Relaxed crystal structures

Cs2AgYBr6 (Fm-3m), relaxed in r2SCAN+rVV10:
{"group": "Fm-3m", "cell": {"a": 11.156}, "sites": [["Cs", "8c", 0.25, 0.25, 0.25], ["Ag", "4a", 0, 0, 0], ["Y", "4b", 0.5, 0.5, 0.5], ["Br", "24e", 0.2518, 0, 0]]}

Cs2NaLuCl6 (Fm-3m), relaxed in PBEsol:
{"group": "Fm-3m", "cell": {"a": 10.577}, "sites": [["Cs", "8c", 0.25, 0.25, 0.25], ["Na", "4a", 0, 0, 0], ["Lu", "4b", 0.5, 0.5, 0.5], ["Cl", "24e", 0.2581, 0, 0]]}

Cs2AgLuBr6 (Fm-3m), relaxed in r2SCAN+rVV10:
{"group": "Fm-3m", "cell": {"a": 11.064}, "sites": [["Cs", "8c", 0.25, 0.25, 0.25], ["Ag", "4a", 0, 0, 0], ["Lu", "4b", 0.5, 0.5, 0.5], ["Br", "24e", 0.2542, 0, 0]]}
